Relaxed crystal structures

InTaO3 (C2/m), relaxed in r2SCAN+rVV10:
{"group": "C2/m", "cell": {"a": 9.564, "b": 8.29, "c": 8.358, "beta": 99.7}, "sites": [["In", "4g", 0, 0.226, 0], ["In", "4i", 0.2646, 0, 0.7666], ["Ta", "4h", 0, 0.2965, 0.5], ["Ta", "4i", 0.2359, 0, 0.3086], ["O", "4i", 0.1297, 0, 0.1014], ["O", "4i", 0.3796, 0, 0.5506], ["O", "8j", 0.1185, 0.1591, 0.4063], ["O", "8j", 0.1297, 0.3271, 0.7104]]}

BaBPO5 (P3221), relaxed in r2SCAN+rVV10:
{"group": "P3_221", "cell": {"a": 7.099, "c": 6.974}, "sites": [["Ba", "3a", 0.3941, 0, "2/3"], ["B", "3a", 0.9064, 0, "2/3"], ["P", "3b", 0.3905, 0, "1/6"], ["O", "3b", 0.9588, 0, "1/6"], ["O", "6c", 0.1405, 0.3232, 0.9628], ["O", "6c", 0.1432, 0.572, 0.6994]]}

Ba2MgSi2O7 (C2/c), relaxed in r2SCAN+rVV10:
{"group": "C2/c", "cell": {"a": 8.398, "b": 10.679, "c": 8.435, "beta": 110.92}, "sites": [["Ba", "8f", 0.2258, 0.0444, 0.4737], ["Mg", "4e", 0, 0.7411, 0.25], ["Si", "8f", 0.1149, 0.2843, 0.1367], ["O", "4e", 0, 0.3352, 0.25], ["O", "8f", 0.0291, 0.3537, 0.9546], ["O", "8f", 0.111, 0.1337, 0.1319], ["O", "8f", 0.1972, 0.1558, 0.7661]]}

TmMoO4F (P21/c), relaxed in r2SCAN+rVV10:
{"group": "P2_1/c", "cell": {"a": 5.118, "b": 12.078, "c": 6.529, "beta": 113.29}, "sites": [["Tm", "4e", 0.1384, 0.0501, 0.3008], ["Mo", "4e", 0.4237, 0.1443, 0.8716], ["O", "4e", 0.1911, 0.0642, 0.9636], ["O", "4e", 0.2562, 0.6555, 0.4011], ["O", "4e", 0.3088, 0.2204, 0.2929], ["O", "4e", 0.4996, 0.0693, 0.6616], ["F", "4e", 0.0421, 0.5992, 0.962]]}

NaAuO2 (Cmcm), relaxed in r2SCAN+rVV10:
{"group": "Cmcm", "cell": {"a": 3.445, "b": 11.211, "c": 5.87}, "sites": [["Na", "4c", 0, 0.2176, 0.25], ["Au", "4c", 0, 0.4965, 0.25], ["O", "8f", 0, 0.3782, 0.5073]]}

Nd3TaO7 (Cmcm), relaxed in r2SCAN+rVV10:
{"group": "Cmcm", "cell": {"a": 10.966, "b": 7.451, "c": 7.64}, "sites": [["Nd", "4a", 0, 0, 0], ["Nd", "8g", 0.2256, 0.2997, 0.25], ["Ta", "4b", 0, 0.5, 0], ["O", "4c", 0, 0.4275, 0.25], ["O", "8g", 0.1307, 0.025, 0.25], ["O", "16h", 0.1262, 0.3132, 0.5369]]}

HoGaO3 (Pnma), relaxed in r2SCAN+rVV10:
{"group": "Pnma", "cell": {"a": 5.512, "b": 7.491, "c": 5.205}, "sites": [["Ho", "4c", 0.0697, 0.25, 0.4806], ["Ga", "4a", 0, 0, 0], ["O", "4c", 0.4642, 0.25, 0.609], ["O", "8d", 0.1957, 0.5556, 0.6931]]}
